Relaxed structures: Pna21 MgGeN2(010) on P63mc GaN(11-20)

1 cell of MgGeN2(010) on 1 of GaN(11-20), with [001] along [0001]; the film is strained by +0.4% and +0.4% in the plane and −0.2% along its normal. The learned potential PET-MAD placed the film on the substrate, for up to three pairs of terminations. DFT then relaxed up to 6 Å on each side of the interface, with the rest of the substrate held and the rest of the film rigid, and the same atoms of each slab alone.

The interface (24 Ga, 12 Ge, 12 Mg and 48 N atoms), relaxed in r2SCAN+rVV10:
96
Lattice="5.1828 0 0 0 5.512 0 0 0 50.4" pbc="T T F"
N 3.25 0.934 6.572
N 0.658 4.575 6.573
Ga 5.057 0.725 6.8
Ga 2.465 4.783 6.798
Ga 2.592 1.857 8.121
Ga 5.181 3.653 8.12
N 0.642 1.835 8.159
N 3.233 3.675 8.159
N 3.223 0.927 9.749
N 0.632 4.583 9.748
Ga 5.177 0.911 9.776
Ga 2.586 4.6 9.776
N 0.639 1.837 11.343
Ga 2.591 1.837 11.343
Ga 0 3.675 11.343
N 3.23 3.675 11.343
Ga 0 0.919 12.934
N 3.23 0.919 12.934
N 0.639 4.593 12.934
Ga 2.591 4.593 12.934
N 0.639 1.837 14.526
Ga 2.591 1.837 14.526
Ga 0 3.675 14.526
N 3.23 3.675 14.526
Ga 0 0.919 16.117
N 3.23 0.919 16.117
N 0.639 4.593 16.117
Ga 2.591 4.593 16.117
N 0.639 1.837 17.708
Ga 2.591 1.837 17.708
Ga 0 3.675 17.708
N 3.23 3.675 17.708
N 3.23 0.918 19.298
Ga 5.182 0.919 19.296
N 0.639 4.597 19.289
Ga 2.589 4.595 19.287
N 0.64 1.84 20.893
Ga 2.594 1.839 20.886
N 3.229 3.672 20.859
Ga 5.176 3.677 20.872
N 0.641 4.595 22.448
N 3.229 0.909 22.483
Ga 5.18 0.91 22.466
Ga 2.591 4.58 22.457
Ga 2.616 1.873 24.05
N 3.238 3.657 23.991
Ga 5.156 3.715 24.047
N 0.635 1.837 24.099
Ge 0.038 0.923 25.645
N 0.546 4.691 25.599
N 3.326 1.063 25.716
Mg 2.615 4.588 25.674
N 0.734 1.735 27.154
Ge 2.59 1.798 27.284
Mg 0.034 3.67 27.285
N 3.131 3.57 27.428
N 3.132 0.815 28.781
Mg 0.048 0.914 28.93
Ge 2.593 4.537 28.927
N 0.736 4.478 29.056
N 3.328 3.802 30.457
Mg 2.638 1.846 30.557
Ge 0.005 3.731 30.577
N 0.539 1.942 30.691
N 0.539 4.698 32.093
Ge 0.006 0.975 32.209
Mg 2.638 4.603 32.228
N 3.326 1.043 32.331
N 0.737 1.709 33.744
Mg 0.045 3.66 33.846
Ge 2.599 1.777 33.866
N 3.132 3.565 33.982
N 3.132 0.809 35.382
Mg 0.045 0.904 35.517
Ge 2.598 4.533 35.498
N 0.736 4.464 35.617
N 3.325 3.799 37.033
Mg 2.638 1.846 37.134
Ge 0.005 3.731 37.154
N 0.539 1.942 37.269
N 0.539 4.698 38.671
Ge 0.006 0.975 38.786
Mg 2.638 4.603 38.805
N 3.326 1.043 38.908
N 0.735 1.703 40.323
Ge 2.593 1.776 40.44
Mg 0.052 3.657 40.382
N 3.131 3.569 40.552
N 3.119 0.817 41.966
Mg 0.034 0.872 42.134
Ge 2.62 4.541 42.073
N 0.76 4.487 42.18
Ge 5.11 3.446 43.414
N 3.356 3.763 43.572
Mg 2.557 1.88 43.689
N 0.555 1.885 43.849

The strained slab of Pna21 MgGeN2(010) alone (12 Ge, 12 Mg and 24 N atoms), relaxed in r2SCAN+rVV10:
48
Lattice="5.1828 0 0 0 5.512 0 0 0 32" pbc="T T F"
N 0.557 4.637 6.823
Mg 2.563 4.629 6.976
N 3.352 1.001 7.113
Ge 5.111 0.69 7.255
N 0.754 1.735 8.5
Mg 0.034 3.634 8.539
Ge 2.615 1.786 8.604
N 3.122 3.575 8.71
N 3.127 0.818 10.135
Ge 2.591 4.537 10.233
Mg 0.047 0.904 10.29
N 0.728 4.461 10.356
N 3.324 3.8 11.769
Mg 2.635 1.849 11.877
Ge 0.002 3.733 11.896
N 0.536 1.945 12.011
N 0.536 4.701 13.413
Ge 0.003 0.978 13.529
Mg 2.635 4.605 13.548
N 3.324 1.046 13.651
N 0.734 1.711 15.064
Ge 2.596 1.78 15.186
Mg 0.042 3.663 15.166
N 3.13 3.567 15.302
N 3.129 0.811 16.702
Mg 0.043 0.907 16.837
Ge 2.595 4.535 16.817
N 0.733 4.466 16.937
N 3.322 3.801 18.353
Mg 2.635 1.849 18.454
Ge 0.002 3.733 18.473
N 0.536 1.945 18.588
N 0.536 4.701 19.99
Ge 0.003 0.978 20.106
Mg 2.635 4.605 20.125
N 3.324 1.046 20.228
N 0.732 1.705 21.642
Mg 0.049 3.66 21.701
Ge 2.59 1.778 21.76
N 3.128 3.571 21.871
N 3.116 0.819 23.285
Ge 2.617 4.543 23.393
Mg 0.032 0.874 23.453
N 0.757 4.49 23.5
Ge 5.107 3.448 24.734
N 3.353 3.765 24.892
Mg 2.554 1.882 25.008
N 0.552 1.887 25.169

The interface (24 Ga, 12 Ge, 12 Mg and 48 N atoms), relaxed in r2SCAN+rVV10:
96
Lattice="5.1828 0 0 0 5.512 0 0 0 50.4" pbc="T T F"
N 3.25 0.934 6.573
N 0.658 4.575 6.574
Ga 5.057 0.725 6.801
Ga 2.465 4.783 6.799
Ga 2.592 1.857 8.122
Ga 5.181 3.653 8.121
N 0.642 1.835 8.16
N 3.233 3.675 8.16
N 3.223 0.927 9.75
N 0.632 4.583 9.749
Ga 5.177 0.911 9.777
Ga 2.586 4.6 9.777
N 0.639 1.837 11.344
Ga 2.591 1.837 11.344
Ga 0 3.675 11.344
N 3.23 3.675 11.344
Ga 0 0.919 12.935
N 3.23 0.919 12.935
N 0.639 4.593 12.935
Ga 2.591 4.593 12.935
N 0.639 1.837 14.527
Ga 2.591 1.837 14.527
Ga 0 3.675 14.527
N 3.23 3.675 14.527
Ga 0 0.919 16.118
N 3.23 0.919 16.118
N 0.639 4.593 16.118
Ga 2.591 4.593 16.118
N 0.639 1.837 17.709
Ga 2.591 1.837 17.709
Ga 0 3.675 17.709
N 3.23 3.675 17.709
N 3.23 0.919 19.302
Ga 5.181 0.918 19.289
N 0.64 4.597 19.288
Ga 2.589 4.595 19.297
N 0.639 1.845 20.859
Ga 2.586 1.843 20.886
Ga 0.003 3.678 20.874
N 3.232 3.679 20.897
N 0.637 4.613 22.444
Ga 0.01 0.938 22.461
N 3.236 0.93 22.488
Ga 2.581 4.612 22.466
N 0.645 1.875 23.991
Ga 0.036 3.677 24.042
Ga 2.555 1.835 24.059
N 3.236 3.707 24.106
N 0.719 4.519 25.603
Mg 0.043 0.908 25.663
N 3.121 0.856 25.72
Ge 2.537 4.544 25.652
N 3.14 3.597 27.151
Ge 2.591 1.816 27.277
Mg 0.042 3.681 27.308
N 0.742 1.74 27.426
N 3.333 1.055 28.79
Ge 0.013 0.984 28.94
Mg 2.634 4.617 28.914
N 0.538 4.707 29.064
N 0.534 1.947 30.458
Mg 2.637 1.855 30.587
Ge 0.005 3.739 30.568
N 3.325 3.807 30.69
N 0.736 4.473 32.103
Mg 0.044 0.912 32.205
Ge 2.598 4.541 32.225
N 3.131 0.817 32.341
N 3.131 3.573 33.741
Ge 2.597 1.785 33.856
Mg 0.044 3.668 33.876
N 0.735 1.716 33.976
N 3.324 1.051 35.392
Ge 0.004 0.983 35.512
Mg 2.637 4.611 35.493
N 0.538 4.706 35.627
N 0.538 1.95 37.029
Ge 0.005 3.739 37.145
Mg 2.637 1.855 37.164
N 3.325 3.807 37.267
N 0.736 4.473 38.68
Mg 0.044 0.912 38.782
Ge 2.598 4.541 38.802
N 3.131 0.817 38.918
N 3.12 3.577 40.321
Ge 2.596 1.781 40.431
Mg 0.045 3.652 40.416
N 0.736 1.699 40.553
N 3.324 1.045 41.973
Ge 5.179 0.961 42.092
Mg 2.62 4.619 42.112
N 0.553 4.696 42.206
Ge 4.975 3.563 43.435
N 0.564 1.933 43.569
Mg 2.574 1.944 43.698
N 3.308 3.8 43.849

The strained slab of Pna21 MgGeN2(010) alone (12 Ge, 12 Mg and 24 N atoms), relaxed in r2SCAN+rVV10:
48
Lattice="5.1828 0 0 0 5.512 0 0 0 32" pbc="T T F"
N 0.714 4.485 6.824
Mg 5.168 0.833 6.975
N 3.159 0.831 7.121
Ge 2.385 4.709 7.234
N 3.145 3.58 8.477
Ge 2.585 1.804 8.591
Mg 0.027 3.666 8.558
N 0.726 1.728 8.708
N 3.318 1.067 10.135
Ge 5.181 0.985 10.246
Mg 2.632 4.625 10.261
N 0.527 4.7 10.361
N 0.534 1.948 11.765
Mg 2.636 1.857 11.904
Ge 0.004 3.742 11.884
N 3.325 3.81 12.006
N 0.735 4.475 13.42
Mg 0.043 0.915 13.521
Ge 2.597 4.544 13.541
N 3.131 0.819 13.658
N 3.13 3.575 15.057
Ge 2.596 1.787 15.173
Mg 0.044 3.671 15.192
N 0.734 1.718 15.293
N 3.324 1.053 16.709
Ge 0.003 0.985 16.829
Mg 2.636 4.613 16.81
N 0.537 4.709 16.944
N 0.537 1.953 18.346
Mg 2.636 1.857 18.481
Ge 0.004 3.742 18.462
N 3.325 3.81 18.583
N 0.735 4.475 19.997
Mg 0.043 0.915 20.099
Ge 2.597 4.544 20.118
N 3.131 0.819 20.235
N 3.12 3.58 21.637
Ge 2.595 1.784 21.748
Mg 0.044 3.655 21.733
N 0.735 1.701 21.869
N 3.324 1.047 23.289
Ge 5.178 0.964 23.409
Mg 2.619 4.622 23.429
N 0.553 4.698 23.523
Ge 4.974 3.566 24.752
N 0.563 1.936 24.886
Mg 2.573 1.946 25.015
N 3.307 3.802 25.165
